Relaxed structures: F-43m CdTe(110) on Cmcm La3TaO7(001)

4 cells of CdTe(110) on 3 of La3TaO7(001), with [001] along [1-10]; the film is strained by +4.8% and −0.1% in the plane and −2.1% along its normal. The learned potential PET-MAD placed the film on the substrate, for up to three pairs of terminations. DFT then relaxed up to 6 Å on each side of the interface, with the rest of the substrate held and the rest of the film rigid, and the same atoms of each slab alone.

The interface (40 Cd, 45 La, 105 O, 15 Ta and 40 Te atoms), relaxed in r2SCAN+rVV10:
245
Lattice="6.7355 0 0 0.8465 18.7299 0 0 0 53.76" pbc="T T F"
O 4.205 1.31 6.515
O 6.467 2.835 6.525
O 6.733 7.553 6.515
O 2.259 9.078 6.525
O 2.525 13.797 6.515
O 4.786 15.322 6.525
La 2.646 6.072 6.817
La 5.173 12.315 6.817
La 0.965 18.558 6.817
Ta 4.634 3.112 6.927
O 2.695 3.694 6.942
O 4.831 5.125 6.949
Ta 0.426 9.355 6.927
O 5.222 9.938 6.942
O 0.623 11.368 6.949
Ta 2.953 15.598 6.927
O 1.014 16.181 6.942
O 3.15 17.611 6.949
La 3.385 0.312 8.538
La 0.971 3.225 8.539
La 5.912 6.555 8.538
La 3.499 9.468 8.539
La 1.704 12.798 8.538
La 6.026 15.711 8.539
O 1.088 0.894 8.615
O 1.298 5.574 8.609
O 3.616 7.137 8.615
O 3.825 11.818 8.609
O 6.143 13.381 8.615
O 6.353 18.061 8.609
O 4.884 2.718 8.735
O 0.676 8.962 8.735
O 3.203 15.205 8.735
O 2.713 3.517 10.38
O 4.992 5.045 10.375
O 5.24 9.76 10.38
O 0.784 11.288 10.375
O 1.032 16.003 10.38
O 3.311 17.531 10.375
La 2.553 6.205 10.626
La 5.08 12.449 10.626
La 0.872 18.692 10.626
Ta 4.653 3.091 10.679
Ta 0.445 9.334 10.679
Ta 2.972 15.577 10.679
O 4.268 1.169 10.883
O 6.578 2.725 10.877
O 6.795 7.412 10.883
O 2.37 8.969 10.877
O 2.587 13.655 10.883
O 4.897 15.212 10.877
O 1.31 0.651 12.566
La 1.688 2.955 12.566
O 4.359 3.527 12.566
O 1.432 5.273 12.566
La 5.89 5.787 12.566
O 3.837 6.894 12.566
La 4.216 9.199 12.566
O 6.886 9.77 12.566
O 3.96 11.517 12.566
La 1.682 12.03 12.566
O 6.365 13.138 12.566
La 6.743 15.442 12.566
O 2.678 16.013 12.566
O 6.487 17.76 12.566
La 4.209 18.274 12.566
O 4.259 1.186 14.236
O 6.566 2.741 14.236
O 6.786 7.429 14.236
O 2.358 8.984 14.236
O 2.578 13.672 14.236
O 4.885 15.227 14.236
La 0 0 14.503
Ta 4.631 3.122 14.503
La 2.527 6.243 14.503
Ta 0.423 9.365 14.503
La 5.055 12.487 14.503
Ta 2.951 15.608 14.503
O 2.697 3.503 14.769
O 5.004 5.058 14.769
O 5.224 9.746 14.769
O 0.796 11.301 14.769
O 1.016 15.989 14.769
O 3.323 17.544 14.769
La 3.373 0.456 16.44
O 1.095 0.97 16.44
O 4.904 2.717 16.44
La 0.839 3.288 16.44
O 1.217 5.592 16.44
La 5.9 6.699 16.44
O 3.622 7.213 16.44
O 0.696 8.96 16.44
La 3.366 9.531 16.44
O 3.745 11.836 16.44
La 1.692 12.943 16.44
O 6.15 13.457 16.44
O 3.223 15.203 16.44
La 5.894 15.775 16.44
O 6.272 18.079 16.44
O 2.697 3.503 18.11
O 5.004 5.058 18.11
O 5.224 9.746 18.11
O 0.796 11.301 18.11
O 1.016 15.989 18.11
O 3.323 17.544 18.11
La 0 0 18.377
Ta 4.631 3.122 18.377
La 2.527 6.243 18.377
Ta 0.423 9.365 18.377
La 5.055 12.487 18.377
Ta 2.951 15.608 18.377
O 4.259 1.186 18.644
O 6.566 2.741 18.644
O 6.786 7.429 18.644
O 2.358 8.984 18.644
O 2.578 13.672 18.644
O 4.885 15.227 18.644
O 1.303 0.613 20.312
La 1.74 2.893 20.309
O 4.354 3.597 20.303
O 1.439 5.226 20.269
La 5.918 5.758 20.282
La 4.243 9.2 20.291
O 6.841 9.749 20.306
O 3.986 11.517 20.318
La 1.694 11.986 20.299
O 6.371 13.125 20.279
La 6.773 15.419 20.313
O 2.652 16.082 20.297
La 4.207 18.23 20.314
O 3.829 6.87 20.359
O 6.499 17.776 20.381
O 2.271 13.82 21.834
O 3.902 1.363 21.888
O 6.55 2.742 21.895
O 2.352 9.155 21.877
O 4.813 15.323 21.923
O 6.922 7.359 21.989
La 2.558 6.191 22.2
Ta 4.616 3.174 22.275
Ta 0.432 9.38 22.299
La 5.16 12.414 22.274
Ta 2.868 15.648 22.285
La 0.945 18.576 22.33
O 0.659 11.337 22.511
O 0.945 16.118 22.548
O 2.658 3.704 22.613
O 5.135 5.066 22.564
O 5.224 9.567 22.569
O 3.247 17.606 22.599
O 3.48 11.655 23.661
O 3.729 7.242 23.841
O 5.025 2.577 24.047
La 3.223 9.457 24.046
La 1.761 13.056 24.005
O 6.088 18 23.982
La 3.528 0.651 24.106
La 0.645 3.245 24.052
La 5.936 6.898 24.058
O 0.806 8.929 24.132
O 6.303 13.616 24.05
O 3.192 15.044 24.079
La 5.625 15.753 24.078
O 1.182 1.047 24.537
O 0.768 5.412 24.84
Cd 1.178 0.762 26.724
Cd 1.766 5.538 26.747
Te 3.043 3.013 26.865
Te 3.607 12.409 26.937
Te 3.737 17.135 26.859
Te 3.451 7.814 27.047
Cd 2.42 14.833 27.597
Cd 2.206 10.161 27.812
Te 6.323 0.801 29.074
Cd 4.699 3.184 29.11
Te 6.642 5.346 29.055
Cd 5.331 17.4 29.149
Te 6.868 14.905 29.183
Cd 5.076 7.621 29.309
Te 6.616 10.096 29.267
Cd 5.246 12.573 29.25
Cd 1.273 0.802 31.437
Te 3.02 3.091 31.436
Cd 1.484 5.484 31.437
Te 3.232 7.773 31.436
Cd 1.696 10.167 31.437
Te 3.444 12.456 31.436
Cd 1.908 14.849 31.437
Te 3.655 17.138 31.436
Te 6.282 0.749 33.696
Cd 4.746 3.143 33.697
Te 6.494 5.432 33.696
Cd 4.958 7.825 33.697
Te 6.706 10.114 33.696
Cd 5.169 12.508 33.697
Te 6.917 14.797 33.696
Cd 5.381 17.19 33.697
Cd 1.273 0.802 35.957
Te 3.02 3.091 35.956
Cd 1.484 5.484 35.957
Te 3.232 7.773 35.956
Cd 1.696 10.167 35.957
Te 3.444 12.456 35.956
Cd 1.908 14.849 35.957
Te 3.655 17.138 35.956
Te 6.282 0.749 38.216
Cd 4.746 3.143 38.217
Te 6.494 5.432 38.216
Cd 4.958 7.825 38.217
Te 6.706 10.114 38.216
Cd 5.169 12.508 38.217
Te 6.917 14.797 38.216
Cd 5.381 17.19 38.217
Cd 1.273 0.802 40.477
Te 3.02 3.091 40.476
Cd 1.484 5.484 40.477
Te 3.232 7.773 40.476
Cd 1.696 10.167 40.477
Te 3.444 12.456 40.476
Cd 1.908 14.849 40.477
Te 3.655 17.138 40.476
Te 6.282 0.749 42.736
Cd 4.746 3.143 42.737
Te 6.494 5.432 42.736
Cd 4.958 7.825 42.737
Te 6.706 10.114 42.736
Cd 5.169 12.508 42.737
Te 6.917 14.797 42.736
Cd 5.381 17.19 42.737
Te 2.978 3.101 44.966
Te 3.189 7.784 44.966
Te 3.401 12.466 44.966
Te 3.612 17.149 44.966
Cd 1.23 0.81 45.067
Cd 1.442 5.493 45.067
Cd 1.653 10.175 45.067
Cd 1.865 14.858 45.067
Cd 5.221 3.195 46.622
Cd 5.432 7.877 46.622
Cd 5.644 12.56 46.622
Cd 5.855 17.242 46.622
Te 6.404 0.788 47.406
Te 6.616 5.47 47.406
Te 6.827 10.153 47.406
Te 7.039 14.835 47.406

The strained slab of F-43m CdTe(110) alone (40 Cd and 40 Te atoms), relaxed in r2SCAN+rVV10:
80
Lattice="6.7355 0 0 0.8465 18.7299 0 0 0 34.56" pbc="T T F"
Te 2.603 2.933 6.96
Te 2.816 7.612 6.963
Te 3.028 12.295 6.962
Te 3.238 16.98 6.962
Cd 3.794 0.528 7.739
Cd 4.006 5.209 7.739
Cd 4.218 9.891 7.739
Cd 4.428 14.574 7.74
Cd 1.048 2.906 9.301
Cd 1.259 7.588 9.301
Cd 1.472 12.27 9.302
Cd 1.683 16.953 9.302
Te 6.032 0.611 9.405
Te 6.244 5.294 9.404
Te 6.455 9.976 9.405
Te 6.667 14.659 9.405
Cd 4.264 0.539 11.632
Te 2.728 2.932 11.631
Cd 4.475 5.221 11.632
Te 2.939 7.615 11.631
Cd 4.687 9.904 11.632
Te 3.151 12.297 11.631
Cd 4.899 14.586 11.632
Te 3.363 16.98 11.631
Te 5.99 0.591 13.891
Cd 1.002 2.88 13.892
Te 6.201 5.274 13.891
Cd 1.214 7.563 13.892
Te 6.413 9.956 13.891
Cd 1.425 12.245 13.892
Te 6.624 14.639 13.891
Cd 1.637 16.928 13.892
Cd 4.264 0.539 16.152
Te 2.728 2.932 16.151
Cd 4.475 5.221 16.152
Te 2.939 7.615 16.151
Cd 4.687 9.904 16.152
Te 3.151 12.297 16.151
Cd 4.899 14.586 16.152
Te 3.363 16.98 16.151
Te 5.99 0.591 18.411
Cd 1.002 2.88 18.412
Te 6.201 5.274 18.411
Cd 1.214 7.563 18.412
Te 6.413 9.956 18.411
Cd 1.425 12.245 18.412
Te 6.624 14.639 18.411
Cd 1.637 16.928 18.412
Cd 4.264 0.539 20.672
Te 2.728 2.932 20.671
Cd 4.475 5.221 20.672
Te 2.939 7.615 20.671
Cd 4.687 9.904 20.672
Te 3.151 12.297 20.671
Cd 4.899 14.586 20.672
Te 3.363 16.98 20.671
Te 5.99 0.591 22.931
Cd 1.002 2.88 22.932
Te 6.201 5.274 22.931
Cd 1.214 7.563 22.932
Te 6.413 9.956 22.931
Cd 1.425 12.245 22.932
Te 6.624 14.639 22.931
Cd 1.637 16.928 22.932
Te 2.771 2.922 25.161
Te 2.982 7.604 25.161
Te 3.194 12.287 25.161
Te 3.405 16.969 25.161
Cd 4.307 0.53 25.261
Cd 4.518 5.213 25.261
Cd 4.73 9.895 25.261
Cd 4.941 14.578 25.261
Cd 0.528 2.828 26.817
Cd 0.739 7.511 26.817
Cd 0.951 12.193 26.817
Cd 1.163 16.876 26.817
Te 5.868 0.553 27.6
Te 6.08 5.235 27.6
Te 6.291 9.918 27.6
Te 6.503 14.6 27.6

The interface (40 Cd, 45 La, 105 O, 15 Ta and 40 Te atoms), relaxed in r2SCAN+rVV10:
245
Lattice="6.7355 0 0 0.8465 18.7299 0 0 0 53.76" pbc="T T F"
O 1.303 1.067 6.712
O 4.942 2.657 6.68
O 1.054 5.439 6.714
O 3.83 7.31 6.712
O 0.734 8.901 6.68
O 3.582 11.682 6.714
O 6.357 13.553 6.712
O 3.262 15.144 6.68
O 6.109 17.925 6.714
La 3.519 0.588 6.755
La 0.658 3.206 6.763
La 6.046 6.832 6.755
La 3.185 9.449 6.763
La 1.838 13.075 6.755
La 5.713 15.692 6.763
O 2.672 3.551 8.246
O 4.972 5.099 8.243
O 5.199 9.795 8.246
O 0.764 11.343 8.243
O 0.991 16.038 8.246
O 3.291 17.586 8.243
La 2.635 6.086 8.448
La 5.162 12.329 8.448
La 0.954 18.572 8.448
Ta 4.609 3.154 8.512
Ta 7.136 9.398 8.512
Ta 2.928 15.641 8.512
O 4.149 1.249 8.879
O 6.547 2.858 8.884
O 6.676 7.493 8.879
O 2.339 9.102 8.884
O 2.468 13.736 8.879
O 4.866 15.345 8.884
O 1.458 5.261 10.45
O 3.985 11.504 10.45
O 6.512 17.748 10.45
O 1.314 0.623 10.454
La 1.709 2.925 10.495
O 4.334 3.562 10.486
La 5.91 5.756 10.496
O 3.842 6.866 10.454
La 4.236 9.168 10.495
O 6.861 9.805 10.486
La 1.702 11.999 10.496
O 6.369 13.109 10.454
La 6.763 15.411 10.495
O 2.653 16.049 10.486
La 4.229 18.243 10.496
O 4.259 1.186 12.133
O 6.566 2.741 12.133
O 6.786 7.429 12.133
O 2.358 8.984 12.133
O 2.578 13.672 12.133
O 4.885 15.227 12.133
La 0 0 12.4
Ta 4.631 3.122 12.4
La 2.527 6.243 12.4
Ta 0.423 9.365 12.4
La 5.055 12.487 12.4
Ta 2.951 15.608 12.4
O 2.697 3.503 12.667
O 5.004 5.058 12.667
O 5.224 9.746 12.667
O 0.796 11.301 12.667
O 1.016 15.989 12.667
O 3.323 17.544 12.667
La 3.373 0.456 14.337
O 1.095 0.97 14.337
O 4.904 2.717 14.337
La 0.839 3.288 14.337
O 1.217 5.592 14.337
La 5.9 6.699 14.337
O 3.622 7.213 14.337
O 0.696 8.96 14.337
La 3.366 9.531 14.337
O 3.745 11.836 14.337
La 1.692 12.943 14.337
O 6.15 13.457 14.337
O 3.223 15.203 14.337
La 5.894 15.775 14.337
O 6.272 18.079 14.337
O 2.697 3.503 16.008
O 5.004 5.058 16.008
O 5.224 9.746 16.008
O 0.796 11.301 16.008
O 1.016 15.989 16.008
O 3.323 17.544 16.008
La 0 0 16.275
Ta 4.631 3.122 16.275
La 2.527 6.243 16.275
Ta 0.423 9.365 16.275
La 5.055 12.487 16.275
Ta 2.951 15.608 16.275
O 4.259 1.186 16.541
O 6.566 2.741 16.541
O 6.786 7.429 16.541
O 2.358 8.984 16.541
O 2.578 13.672 16.541
O 4.885 15.227 16.541
O 1.31 0.651 18.212
La 1.688 2.955 18.212
O 4.359 3.527 18.212
O 1.432 5.273 18.212
La 5.89 5.787 18.212
O 3.837 6.894 18.212
La 4.216 9.199 18.212
O 6.886 9.77 18.212
O 3.96 11.517 18.212
La 1.682 12.03 18.212
O 6.365 13.138 18.212
La 6.743 15.442 18.212
O 2.678 16.013 18.212
O 6.487 17.76 18.212
La 4.209 18.274 18.212
O 6.594 2.875 19.819
O 2.632 13.633 19.843
O 6.651 7.454 19.895
O 4.271 1.211 19.959
O 4.911 15.252 19.956
Ta 4.675 3.099 20.113
Ta 7.063 9.35 20.149
Ta 2.989 15.589 20.148
La 2.594 6.156 20.17
O 2.245 8.919 20.236
O 5.127 9.964 20.234
La 5.075 12.558 20.155
La 0.923 18.553 20.182
O 2.735 3.551 20.374
O 4.91 5.117 20.378
O 0.785 11.258 20.409
O 1.042 15.996 20.437
O 3.311 17.526 20.392
O 1.08 0.835 22.088
O 5.146 2.913 22.051
La 1.001 3.167 22.071
O 6.471 8.908 22.108
La 3.726 9.494 22.141
La 1.786 12.836 22.092
O 6.23 13.497 22.091
O 3.16 15.018 22.06
O 6.37 18.142 22.12
La 3.41 0.359 22.211
O 1.299 5.542 22.168
La 5.848 6.382 22.225
O 3.679 7.162 22.189
O 3.976 11.793 22.34
La 6.006 15.835 22.428
O 2.909 2.568 23.274
O 0.712 11.145 23.427
O 4.065 17.087 23.357
O 1.259 16.65 23.775
Ta 4.66 3.06 23.901
O 2.244 8.904 23.921
Ta 7.092 9.277 23.862
Ta 2.864 15.593 23.879
La 0.012 0.208 24.027
La 2.397 6.465 24.023
La 5.465 12.428 24.013
O 4.455 4.932 24.092
O 1.768 14.069 24.094
O 6.545 2.799 24.181
O 6.87 7.354 24.206
O 4.64 1.068 24.54
O 4.609 14.664 24.49
O 5.521 9.932 24.765
Te 2.474 3.159 26.53
Te 2.979 12.211 26.526
Cd 3.883 0.69 26.587
Te 3.092 17.107 26.639
Cd 4.568 9.928 26.785
Cd 4.497 14.619 26.774
Te 3.068 7.594 27.001
Cd 4.223 5.114 27.345
Te 5.826 0.616 28.747
Te 6.518 14.634 28.79
Cd 1 2.733 28.907
Te 6.413 10.039 28.92
Cd 1.458 12.286 28.869
Cd 1.102 7.647 28.979
Cd 1.481 16.939 28.951
Te 6.349 5.219 29.051
Cd 4.235 0.559 31.156
Te 2.699 2.953 31.155
Cd 4.447 5.242 31.156
Te 2.911 7.635 31.155
Cd 4.658 9.924 31.156
Te 3.122 12.318 31.155
Cd 4.87 14.607 31.156
Te 3.334 17 31.155
Te 5.961 0.611 33.415
Cd 0.973 2.9 33.416
Te 6.173 5.294 33.415
Cd 1.185 7.583 33.416
Te 6.384 9.976 33.415
Cd 1.397 12.265 33.416
Te 6.596 14.659 33.415
Cd 1.608 16.948 33.416
Cd 4.235 0.559 35.676
Te 2.699 2.953 35.675
Cd 4.447 5.242 35.676
Te 2.911 7.635 35.675
Cd 4.658 9.924 35.676
Te 3.122 12.318 35.675
Cd 4.87 14.607 35.676
Te 3.334 17 35.675
Te 5.961 0.611 37.935
Cd 0.973 2.9 37.936
Te 6.173 5.294 37.935
Cd 1.185 7.583 37.936
Te 6.384 9.976 37.935
Cd 1.397 12.265 37.936
Te 6.596 14.659 37.935
Cd 1.608 16.948 37.936
Cd 4.235 0.559 40.196
Te 2.699 2.953 40.195
Cd 4.447 5.242 40.196
Te 2.911 7.635 40.195
Cd 4.658 9.924 40.196
Te 3.122 12.318 40.195
Cd 4.87 14.607 40.196
Te 3.334 17 40.195
Te 5.961 0.611 42.455
Cd 0.973 2.9 42.456
Te 6.173 5.294 42.455
Cd 1.185 7.583 42.456
Te 6.384 9.976 42.455
Cd 1.397 12.265 42.456
Te 6.596 14.659 42.455
Cd 1.608 16.948 42.456
Te 2.742 2.942 44.684
Te 2.954 7.624 44.684
Te 3.165 12.307 44.684
Te 3.377 16.989 44.684
Cd 4.278 0.551 44.785
Cd 4.49 5.233 44.785
Cd 4.701 9.916 44.785
Cd 4.913 14.598 44.785
Cd 0.499 2.849 46.341
Cd 0.711 7.531 46.341
Cd 0.922 12.214 46.341
Cd 1.134 16.896 46.341
Te 5.84 0.573 47.124
Te 6.051 5.255 47.124
Te 6.263 9.938 47.124
Te 6.474 14.62 47.124
